Relaxed structures from a DFT study of Ga on Si's site next to a vacancy of Si in SiGe (F-43m)

They can include metastable forms and reference structures, such as a clean host or a free molecule. Learned potentials proposed many of the starting structures, and made any amorphous part.

A periodic cell (GaGe108Si106, charge -1), relaxed in HSE06:
215
Lattice="-0.0001 0 -16.6403 16.6402 0 0.0001 0 -16.6402 0" pbc="T T T"
Ge 5.509 -5.489 -16.61
Ge 2.832 -2.811 -16.61
Ge 8.306 -2.819 -16.63
Ge 5.501 -0.014 -16.63
Si 1.388 -15.255 -15.255
Si 6.906 -15.272 -15.265
Si 12.466 -15.26 -15.266
Si 4.158 -12.481 -15.263
Si 9.7 -12.494 -15.266
Si 15.254 -12.472 -15.263
Si 1.398 -9.677 -15.276
Si 6.93 -9.705 -15.255
Si 12.489 -9.706 -15.263
Si 9.705 -6.932 -15.255
Si 15.283 -6.923 -15.276
Si 12.48 -4.162 -15.263
Si 9.689 -1.414 -15.265
Si 15.255 -1.39 -15.255
Si 4.174 -6.92 -15.236
Si 6.947 -4.173 -15.221
Si 1.401 -4.147 -15.236
Si 4.147 -1.373 -15.221
Ge 5.545 -13.87 -13.873
Ge 11.089 -13.872 -13.87
Ge 16.638 -13.863 -13.875
Ge 2.776 -11.079 -13.886
Ge 8.32 -11.1 -13.874
Ge 13.867 -11.093 -13.869
Ge 0.007 -8.314 -13.873
Ge 5.556 -8.324 -13.852
Ge 11.098 -8.322 -13.875
Ge 2.772 -5.548 -13.851
Ge 13.882 -5.544 -13.886
Ge 5.553 -2.767 -13.857
Ge 11.091 -2.775 -13.873
Ge 16.636 -2.765 -13.852
Ge 8.312 -0.008 -13.882
Ge 13.86 0 -13.874
Ge 8.322 -5.57 -13.84
Ge 2.751 0.001 -13.84
Si 9.698 -15.263 -12.488
Si 4.157 -15.246 -12.476
Si 15.247 -15.249 -12.488
Si 1.388 -12.468 -12.495
Si 6.929 -12.487 -12.485
Si 12.478 -12.483 -12.484
Si 4.159 -9.714 -12.476
Si 9.711 -9.713 -12.488
Si 15.258 -9.703 -12.486
Si 1.385 -6.935 -12.473
Si 6.94 -6.949 -12.459
Si 12.493 -6.932 -12.495
Si 4.164 -4.156 -12.476
Si 9.714 -4.163 -12.476
Si 15.246 -4.161 -12.476
Si 1.371 -1.38 -12.46
Si 6.937 -1.384 -12.473
Si 12.474 -1.391 -12.485
Ge 5.546 -16.636 -11.092
Ge 16.624 -16.63 -11.085
Ge 2.77 -13.851 -11.097
Ge 8.316 -13.873 -11.096
Ge 13.864 -13.867 -11.093
Ge 0.002 -11.091 -11.097
Ge 5.547 -11.108 -11.092
Ge 11.094 -11.097 -11.093
Ge 2.772 -8.326 -11.092
Ge 8.33 -8.336 -11.084
Ge 13.87 -8.319 -11.097
Ge 11.11 -5.55 -11.097
Ge 5.548 -5.549 -11.091
Ge 16.635 -5.548 -11.092
Ge 2.771 -2.772 -11.091
Ge 8.325 -2.774 -11.092
Ge 13.852 -2.773 -11.092
Ge 11.088 -0.004 -11.096
Si 6.93 -15.255 -9.699
Si 12.474 -15.256 -9.708
Si 1.38 -15.235 -9.713
Si 4.159 -12.484 -9.691
Si 9.705 -12.486 -9.708
Si 15.254 -12.477 -9.708
Si 1.388 -9.709 -9.701
Si 6.938 -9.727 -9.712
Si 12.483 -9.707 -9.708
Si 4.161 -6.939 -9.71
Si 9.725 -6.94 -9.713
Si 15.251 -6.932 -9.701
Si 1.381 -4.159 -9.71
Si 6.938 -4.162 -9.709
Si 12.476 -4.161 -9.691
Si 4.158 -1.383 -9.709
Si 9.706 -1.39 -9.699
Si 15.234 -1.383 -9.712
Ge 2.768 -16.625 -8.336
Ge 5.542 -13.88 -8.301
Ge 11.089 -13.871 -8.318
Ge 16.638 -13.857 -8.312
Ge 2.775 -11.088 -8.305
Ge 8.321 -11.103 -8.316
Ge 13.868 -11.092 -8.317
Ge 0.001 -8.319 -8.317
Ge 5.55 -8.339 -8.339
Ge 11.103 -8.323 -8.312
Ge 8.336 -5.552 -8.336
Ge 2.773 -5.547 -8.33
Ge 13.872 -5.545 -8.305
Ge 5.545 -2.775 -8.327
Ge 11.08 -2.779 -8.301
Ge 16.621 -2.77 -8.339
Ge 8.316 -0.005 -8.313
Ge 13.858 0.001 -8.316
Si 6.956 -6.963 -6.979
Si 1.357 -1.365 -6.979
Si 4.154 -15.277 -6.911
Si 9.703 -15.258 -6.927
Si 15.246 -15.248 -6.93
Si 1.389 -12.476 -6.919
Si 6.931 -12.483 -6.927
Si 12.479 -12.482 -6.933
Si 4.167 -9.696 -6.922
Si 9.712 -9.715 -6.93
Si 15.256 -9.705 -6.927
Si 1.392 -6.928 -6.936
Si 12.485 -6.931 -6.919
Si 4.158 -4.162 -6.946
Si 9.683 -4.166 -6.911
Si 15.264 -4.153 -6.922
Si 6.925 -1.395 -6.928
Si 12.478 -1.389 -6.927
Ge 16.636 -16.636 -5.55
Ge 8.325 -8.325 -5.55
Ge 5.576 -5.585 -5.616
Ge 2.736 -2.744 -5.616
Ge 2.773 -13.872 -5.535
Ge 8.307 -13.876 -5.541
Ge 13.86 -13.864 -5.539
Ge 0.006 -11.08 -5.531
Ge 5.547 -11.093 -5.538
Ge 11.096 -11.101 -5.539
Ge 2.782 -8.294 -5.537
Ge 13.881 -8.315 -5.531
Ge 0.026 -5.538 -5.537
Ge 11.088 -5.548 -5.535
Ge 8.278 -2.786 -5.516
Ge 13.868 -2.774 -5.538
Ge 5.535 -0.042 -5.516
Ge 11.084 -0.013 -5.541
Si 1.39 -15.267 -4.151
Si 6.931 -15.278 -4.157
Si 12.47 -15.258 -4.156
Si 9.702 -12.49 -4.156
Si 15.256 -12.476 -4.155
Si 1.403 -9.681 -4.152
Si 6.934 -9.701 -4.155
Si 12.484 -9.705 -4.155
Si 4.187 -6.885 -4.173
Si 9.694 -6.931 -4.151
Si 15.279 -6.917 -4.152
Si 6.843 -4.19 -4.155
Si 1.435 -4.133 -4.173
Si 4.13 -1.477 -4.155
Si 9.683 -1.389 -4.157
Si 15.26 -1.386 -4.155
Si 4.163 -12.485 -4.15
Si 12.475 -4.157 -4.15
Ge 0.002 -13.869 -2.772
Ge 5.541 -13.888 -2.768
Ge 11.07 -13.89 -2.761
Ge 2.78 -11.084 -2.77
Ge 8.317 -11.096 -2.771
Ge 13.895 -11.066 -2.766
Ge 5.548 -8.296 -2.781
Ge 11.091 -8.318 -2.772
Ge 0.109 -8.211 -2.757
Ge 8.293 -5.536 -2.78
Ge 13.876 -5.541 -2.77
Ge 3.094 -5.225 -2.784
Ge 0.024 -2.772 -2.781
Ge 11.073 -2.779 -2.768
Ge 8.217 -0.104 -2.774
Ge 2.784 -0.027 -2.78
Ge 13.864 -0.003 -2.771
Ge 5.18 -3.14 -2.723
Si 4.142 -15.263 -1.374
Si 9.645 -15.315 -1.412
Si 15.261 -15.264 -1.385
Si 1.381 -12.468 -1.389
Si 6.929 -12.49 -1.389
Si 12.483 -12.477 -1.393
Si 4.169 -9.689 -1.391
Si 9.697 -9.7 -1.385
Si 15.313 -9.647 -1.397
Si 6.894 -6.889 -1.376
Si 12.493 -6.939 -1.388
Si 1.58 -6.741 -1.419
Si 9.698 -4.178 -1.374
Si 15.272 -4.152 -1.391
Ga 6.739 -1.582 -1.377
Si 1.432 -1.427 -1.377
Si 12.47 -1.391 -1.389
Ge 2.761 -13.86 -0.011
Ge 8.308 -13.892 -0.007
Ge 13.867 -13.87 -0.002
Ge 0.005 -11.074 -0.006
Ge 5.546 -11.091 -0.007
Ge 11.09 -11.094 -0.002
Ge 2.799 -8.274 -0.013
Ge 8.3 -8.301 0
Ge 13.886 -8.315 -0.006
Ge 11.101 -5.559 -0.01
Ge 0.047 -5.522 -0.013
Ge 13.869 -2.774 -0.007
Ge 0.02 -0.02 0
Ge 11.068 -0.012 -0.007

A periodic cell (GaGe108Si106, charge +1), relaxed in HSE06:
215
Lattice="-0.0001 0 -16.6403 16.6402 0 0.0001 0 -16.6402 0" pbc="T T T"
Ge 11.106 -16.596 -16.613
Ge 13.873 -13.859 -16.638
Ge 0.006 -11.089 -16.636
Ge 13.874 -8.337 -16.604
Ge 0.018 -5.536 -16.628
Ge 11.24 -5.674 -16.516
Si 7.055 -4.137 -15.377
Si 1.39 -15.258 -15.256
Si 6.939 -15.255 -15.262
Si 4.16 -12.483 -15.256
Si 9.705 -12.48 -15.252
Si 15.262 -12.477 -15.252
Si 1.395 -9.7 -15.255
Si 4.169 -6.922 -15.253
Si 15.266 -6.927 -15.253
Si 4.174 -1.39 -15.266
Si 9.728 -1.399 -15.302
Si 15.254 -1.381 -15.251
Si 12.494 -15.226 -15.234
Si 6.926 -9.712 -15.249
Si 12.48 -9.723 -15.246
Si 9.671 -6.942 -15.245
Si 1.399 -4.155 -15.245
Si 12.501 -4.112 -15.236
Ge 13.871 -16.633 -13.863
Ge 0.006 -13.869 -13.866
Ge 5.548 -13.87 -13.871
Ge 11.093 -13.857 -13.858
Ge 2.775 -11.093 -13.868
Ge 8.319 -11.095 -13.868
Ge 13.874 -11.101 -13.855
Ge 0.008 -8.319 -13.861
Ge 5.547 -8.315 -13.87
Ge 11.115 -8.327 -13.859
Ge 13.878 -5.562 -13.855
Ge 2.784 -5.54 -13.866
Ge 8.318 -5.522 -13.875
Ge 0.003 -2.769 -13.868
Ge 5.613 -2.775 -13.936
Ge 11.086 -2.753 -13.859
Ge 2.781 -0.005 -13.871
Ge 8.321 -0.017 -13.894
Si 4.161 -15.254 -12.484
Si 9.712 -15.266 -12.495
Si 15.258 -15.252 -12.475
Si 1.388 -12.478 -12.481
Si 6.933 -12.483 -12.482
Si 12.48 -12.479 -12.472
Si 4.16 -9.704 -12.483
Si 9.697 -9.707 -12.479
Si 15.255 -9.702 -12.476
Si 1.392 -6.925 -12.479
Si 6.931 -6.922 -12.492
Si 12.478 -6.928 -12.47
Si 4.198 -4.153 -12.52
Si 9.712 -4.154 -12.48
Si 15.257 -4.146 -12.475
Si 1.39 -1.384 -12.482
Si 6.943 -1.39 -12.497
Si 12.486 -1.377 -12.475
Ge 2.773 -13.867 -11.095
Ge 8.319 -13.876 -11.103
Ge 13.867 -13.866 -11.089
Ge 0 -11.093 -11.091
Ge 5.546 -11.093 -11.098
Ge 11.095 -11.095 -11.091
Ge 2.772 -8.32 -11.095
Ge 8.319 -8.307 -11.103
Ge 13.87 -8.319 -11.085
Ge 0 -5.547 -11.091
Ge 5.543 -5.54 -11.107
Ge 11.092 -5.539 -11.087
Ge 2.792 -2.773 -11.115
Ge 8.32 -2.769 -11.097
Ge 13.864 -2.769 -11.087
Ge 0.001 -0.001 -11.089
Ge 5.549 -0.005 -11.104
Ge 11.091 0.001 -11.091
Si 1.384 -15.251 -9.707
Si 6.934 -15.258 -9.713
Si 12.477 -15.25 -9.706
Si 4.158 -12.478 -9.71
Si 9.704 -12.49 -9.706
Si 15.252 -12.478 -9.704
Si 1.384 -9.703 -9.706
Si 6.932 -9.7 -9.717
Si 12.477 -9.711 -9.708
Si 4.157 -6.925 -9.715
Si 9.704 -6.93 -9.709
Si 15.25 -6.922 -9.697
Si 6.922 -4.155 -9.722
Si 12.479 -4.155 -9.699
Si 1.388 -4.149 -9.711
Si 4.159 -1.384 -9.713
Si 9.708 -1.389 -9.705
Si 15.25 -1.384 -9.698
Ge 13.856 -16.635 -8.318
Ge 5.543 -13.869 -8.328
Ge 11.089 -13.88 -8.308
Ge 16.636 -13.867 -8.318
Ge 2.769 -11.093 -8.323
Ge 8.313 -11.089 -8.328
Ge 13.864 -11.094 -8.316
Ge 5.539 -8.319 -8.33
Ge 11.093 -8.322 -8.33
Ge 16.636 -8.318 -8.318
Ge 2.769 -5.547 -8.323
Ge 8.306 -5.536 -8.341
Ge 13.861 -5.539 -8.306
Ge 5.546 -2.769 -8.326
Ge 11.09 -2.772 -8.312
Ge 16.624 -2.777 -8.306
Ge 2.767 -0.001 -8.324
Ge 8.319 -0.001 -8.322
Si 4.152 -15.252 -6.94
Si 9.699 -15.273 -6.913
Si 15.248 -15.255 -6.931
Si 1.381 -12.478 -6.934
Si 6.929 -12.477 -6.945
Si 12.476 -12.485 -6.932
Si 4.154 -9.702 -6.938
Si 9.712 -9.706 -6.939
Si 15.247 -9.702 -6.929
Si 1.375 -6.922 -6.932
Si 6.931 -6.927 -6.948
Si 12.466 -6.937 -6.941
Si 9.689 -4.172 -6.948
Si 4.152 -4.146 -6.939
Si 15.212 -4.14 -6.894
Si 1.376 -1.384 -6.932
Si 6.928 -1.381 -6.936
Si 12.478 -1.385 -6.923
Ge 5.541 -16.633 -5.553
Ge 8.315 -13.859 -5.555
Ge 5.533 -11.101 -5.557
Ge 2.762 -8.319 -5.552
Ge 8.281 -8.337 -5.557
Ge 5.532 -5.562 -5.561
Ge 11.071 -5.551 -5.58
Ge 8.333 -2.758 -5.557
Ge 16.635 -16.635 -5.539
Ge 2.767 -13.866 -5.549
Ge 13.86 -13.873 -5.543
Ge 11.091 -11.094 -5.549
Ge 16.634 -11.094 -5.547
Ge 13.863 -8.307 -5.545
Ge 16.624 -5.539 -5.543
Ge 2.765 -2.769 -5.546
Ge 13.807 -2.751 -5.49
Ge 11.089 -0.031 -5.512
Si 1.384 -15.25 -4.159
Si 12.469 -15.261 -4.151
Si 6.911 -15.226 -4.176
Si 4.149 -12.479 -4.162
Si 9.706 -12.481 -4.165
Si 15.25 -12.485 -4.159
Si 1.385 -9.711 -4.159
Si 6.923 -9.723 -4.163
Si 12.487 -9.712 -4.17
Si 9.743 -6.956 -4.199
Si 4.147 -6.928 -4.16
Si 1.377 -4.155 -4.161
Si 6.913 -4.112 -4.183
Si 4.152 -1.377 -4.168
Si 15.241 -1.385 -4.16
Si 15.258 -6.937 -4.148
Ga 12.372 -4.193 -4.054
Si 9.67 -1.405 -4.087
Ge 8.193 -5.674 -2.922
Ge 8.291 -16.596 -2.788
Ge 5.536 -13.857 -2.776
Ge 11.09 -13.863 -2.772
Ge 16.625 -13.88 -2.771
Ge 2.769 -11.095 -2.777
Ge 8.317 -11.101 -2.777
Ge 13.866 -11.094 -2.774
Ge 0.007 -8.322 -2.776
Ge 5.537 -8.327 -2.798
Ge 11.094 -8.339 -2.777
Ge 13.898 -5.551 -2.754
Ge 2.765 -5.539 -2.775
Ge 5.537 -2.753 -2.769
Ge 16.629 -2.772 -2.772
Ge 2.769 0.001 -2.774
Ge 13.83 -0.031 -2.771
Ge 10.859 -2.846 -2.541
Si 4.172 -15.266 -1.394
Si 15.23 -15.273 -1.381
Si 9.704 -15.246 -1.386
Si 1.383 -12.49 -1.387
Si 6.929 -12.48 -1.388
Si 12.482 -12.481 -1.388
Si 4.156 -9.707 -1.379
Si 9.71 -9.721 -1.392
Si 15.257 -9.706 -1.394
Si 12.517 -6.956 -1.425
Si 1.386 -6.93 -1.386
Si 6.922 -6.942 -1.354
Si 4.157 -4.154 -1.394
Si 15.266 -4.172 -1.371
Si 1.382 -1.389 -1.39
Si 6.979 -1.399 -1.41
Si 12.404 -1.405 -1.352
Ge 8.545 -2.825 -0.227
Ge 2.781 -13.876 -0.002
Ge 8.32 -13.861 -0.002
Ge 5.545 -11.095 -0.001
Ge 11.095 -11.101 0.001
Ge 2.78 -8.307 -0.001
Ge 8.323 -8.345 -0.005
Ge 5.553 -5.522 -0.001
Ge 2.774 -2.769 -0.003
Ge 13.875 -2.758 -0.015
Ge -0.001 -0.001 -0.001
Ge 5.571 -0.017 -0.004

A periodic cell (GaGe108Si106, charge -1), relaxed in HSE06:
215
Lattice="-0.0001 0 -16.6403 16.6402 0 0.0001 0 -16.6402 0" pbc="T T T"
Ge 11.122 -16.571 -16.605
Ge 13.882 -13.851 -16.637
Ge 13.868 -8.347 -16.62
Ge 0.007 -5.536 -16.63
Si 7.125 -4.128 -15.448
Si 1.391 -15.268 -15.258
Si 6.938 -15.252 -15.261
Si 4.158 -12.485 -15.257
Si 9.707 -12.477 -15.25
Si 1.399 -9.692 -15.257
Si 6.932 -9.714 -15.255
Si 9.72 -6.95 -15.27
Si 4.189 -6.911 -15.266
Si 15.252 -6.932 -15.257
Si 1.398 -4.158 -15.25
Si 12.442 -4.17 -15.299
Si 4.185 -1.395 -15.272
Si 9.734 -1.374 -15.304
Si 15.24 -1.395 -15.258
Si 12.502 -15.208 -15.226
Si 15.271 -12.474 -15.249
Si 12.487 -9.727 -15.24
Ge 5.655 -2.789 -13.978
Ge 13.871 -16.637 -13.864
Ge 0.009 -13.875 -13.866
Ge 5.547 -13.87 -13.87
Ge 2.776 -11.09 -13.871
Ge 8.319 -11.095 -13.864
Ge 13.876 -11.102 -13.853
Ge 0.004 -8.312 -13.867
Ge 5.553 -8.314 -13.876
Ge 11.102 -8.335 -13.865
Ge 2.792 -5.541 -13.874
Ge 8.345 -5.534 -13.915
Ge 13.847 -5.546 -13.887
Ge 11.095 -2.766 -13.892
Ge 16.637 -2.775 -13.871
Ge 2.787 -0.015 -13.874
Ge 8.329 -0.01 -13.895
Ge 11.096 -13.848 -13.85
Si 4.162 -15.26 -12.484
Si 9.713 -15.265 -12.493
Si 15.259 -15.257 -12.475
Si 1.389 -12.479 -12.482
Si 6.934 -12.485 -12.48
Si 12.484 -12.475 -12.462
Si 4.164 -9.701 -12.486
Si 9.706 -9.711 -12.475
Si 15.257 -9.699 -12.476
Si 1.395 -6.924 -12.483
Si 6.944 -6.911 -12.512
Si 12.477 -6.931 -12.484
Si 4.219 -4.15 -12.542
Si 9.715 -4.156 -12.5
Si 15.244 -4.161 -12.489
Si 1.39 -1.392 -12.485
Si 6.949 -1.395 -12.508
Si 12.481 -1.391 -12.488
Ge 2.774 -13.869 -11.097
Ge 8.321 -13.881 -11.101
Ge 13.867 -13.871 -11.086
Ge 0 -11.093 -11.092
Ge 5.548 -11.09 -11.098
Ge 11.093 -11.095 -11.081
Ge 2.773 -8.318 -11.096
Ge 8.323 -8.301 -11.11
Ge 13.866 -8.313 -11.089
Ge 5.551 -5.541 -11.115
Ge 11.093 -5.539 -11.098
Ge 16.637 -5.545 -11.095
Ge 2.801 -2.78 -11.123
Ge 8.326 -2.777 -11.105
Ge 13.863 -2.775 -11.093
Ge 0.002 -0.008 -11.089
Ge 5.552 -0.015 -11.109
Ge 11.093 -0.009 -11.096
Si 1.385 -15.254 -9.707
Si 6.935 -15.268 -9.713
Si 12.477 -15.26 -9.706
Si 4.16 -12.479 -9.712
Si 9.705 -12.496 -9.705
Si 15.251 -12.479 -9.703
Si 1.384 -9.703 -9.707
Si 6.934 -9.692 -9.722
Si 12.476 -9.702 -9.703
Si 4.16 -6.924 -9.717
Si 9.704 -6.924 -9.708
Si 15.246 -6.921 -9.695
Si 1.389 -4.154 -9.712
Si 6.927 -4.158 -9.721
Si 12.475 -4.157 -9.699
Si 4.162 -1.392 -9.713
Si 9.709 -1.397 -9.704
Si 15.248 -1.391 -9.699
Ge 5.544 -13.875 -8.332
Ge 11.088 -13.886 -8.309
Ge 16.635 -13.869 -8.318
Ge 2.77 -11.093 -8.323
Ge 8.316 -11.09 -8.338
Ge 13.863 -11.091 -8.316
Ge 5.544 -8.312 -8.326
Ge 11.091 -8.314 -8.319
Ge 16.635 -8.317 -8.317
Ge 2.773 -5.545 -8.319
Ge 8.307 -5.536 -8.329
Ge 13.854 -5.539 -8.297
Ge 5.548 -2.775 -8.32
Ge 11.087 -2.779 -8.302
Ge 16.617 -2.785 -8.299
Ge 2.766 -0.008 -8.325
Ge 8.319 -0.011 -8.317
Ge 13.854 -0.005 -8.313
Si 6.927 -12.474 -6.954
Si 4.152 -15.257 -6.941
Si 9.7 -15.276 -6.912
Si 15.249 -15.26 -6.931
Si 1.38 -12.479 -6.934
Si 12.476 -12.488 -6.934
Si 4.153 -9.699 -6.94
Si 9.704 -9.711 -6.943
Si 15.244 -9.699 -6.926
Si 1.372 -6.921 -6.929
Si 6.935 -6.932 -6.934
Si 12.452 -6.922 -6.917
Si 4.166 -4.161 -6.926
Si 9.688 -4.173 -6.927
Si 15.192 -4.134 -6.874
Si 1.376 -1.391 -6.931
Si 6.936 -1.395 -6.923
Si 12.477 -1.39 -6.911
Ge 5.542 -16.637 -5.553
Ge 8.314 -13.851 -5.564
Ge 5.53 -11.102 -5.559
Ge 11.093 -11.095 -5.553
Ge 8.297 -8.347 -5.55
Ge 2.764 -13.871 -5.55
Ge 13.862 -13.874 -5.544
Ge 16.634 -11.091 -5.545
Ge 2.766 -8.313 -5.549
Ge 13.858 -8.305 -5.54
Ge 11.047 -5.557 -5.535
Ge 5.565 -5.546 -5.53
Ge 16.615 -5.539 -5.536
Ge 2.77 -2.775 -5.546
Ge 8.33 -2.767 -5.522
Ge 11.081 -0.031 -5.507
Ge 16.631 -0.005 -5.536
Ge 13.763 -2.773 -5.445
Si 1.384 -15.26 -4.16
Si 12.471 -15.259 -4.153
Si 6.903 -15.208 -4.184
Si 4.14 -12.475 -4.166
Si 9.704 -12.478 -4.166
Si 15.252 -12.488 -4.159
Si 1.38 -9.702 -4.158
Si 6.918 -9.727 -4.169
Si 12.483 -9.713 -4.165
Si 9.693 -6.965 -4.176
Si 4.161 -6.931 -4.159
Si 1.377 -4.157 -4.158
Si 4.166 -1.391 -4.163
Si 15.229 -1.39 -4.159
Si 15.235 -6.922 -4.134
Si 6.976 -4.17 -4.124
Si 9.676 -1.392 -4.072
Ga 12.285 -4.17 -3.968
Ge 8.282 -16.571 -2.804
Ge 11.091 -13.86 -2.774
Ge 16.626 -13.886 -2.77
Ge 5.527 -13.848 -2.779
Ge 2.758 -11.095 -2.775
Ge 8.317 -11.096 -2.777
Ge 13.871 -11.095 -2.775
Ge 5.542 -8.335 -2.784
Ge 11.099 -8.329 -2.782
Ge 16.637 -8.314 -2.774
Ge 2.775 -5.539 -2.775
Ge 5.569 -2.766 -2.777
Ge 16.619 -2.779 -2.77
Ge 2.773 -0.009 -2.775
Ge 13.824 -0.031 -2.763
Ge 8.375 -5.575 -2.74
Ge 13.853 -5.557 -2.73
Ge 10.726 -2.825 -2.408
Si 4.17 -15.265 -1.395
Si 15.23 -15.276 -1.383
Si 9.704 -15.241 -1.386
Si 1.383 -12.496 -1.387
Si 6.928 -12.477 -1.389
Si 12.484 -12.478 -1.387
Si 4.153 -9.711 -1.388
Si 9.711 -9.711 -1.393
Si 15.261 -9.711 -1.386
Si 6.947 -6.95 -1.403
Si 12.493 -6.965 -1.375
Si 1.386 -6.924 -1.387
Si 4.178 -4.156 -1.397
Si 15.244 -4.173 -1.371
Si 1.381 -1.397 -1.392
Si 6.982 -1.374 -1.416
Si 12.389 -1.392 -1.359
Ge 8.64 -2.763 -0.322
Ge 11.058 -5.576 -0.057
Ge 2.779 -13.881 -0.003
Ge 8.32 -13.857 -0.002
Ge 0.016 -11.09 0.001
Ge 5.541 -11.095 -0.001
Ge 11.095 -11.096 0.001
Ge 2.788 -8.301 -0.005
Ge 8.319 -8.335 -0.001
Ge 5.593 -5.534 -0.027
Ge 2.782 -2.777 -0.008
Ge 13.84 -2.767 -0.012
Ge 5.573 -0.01 -0.011
Ge 16.634 -0.011 -0.001
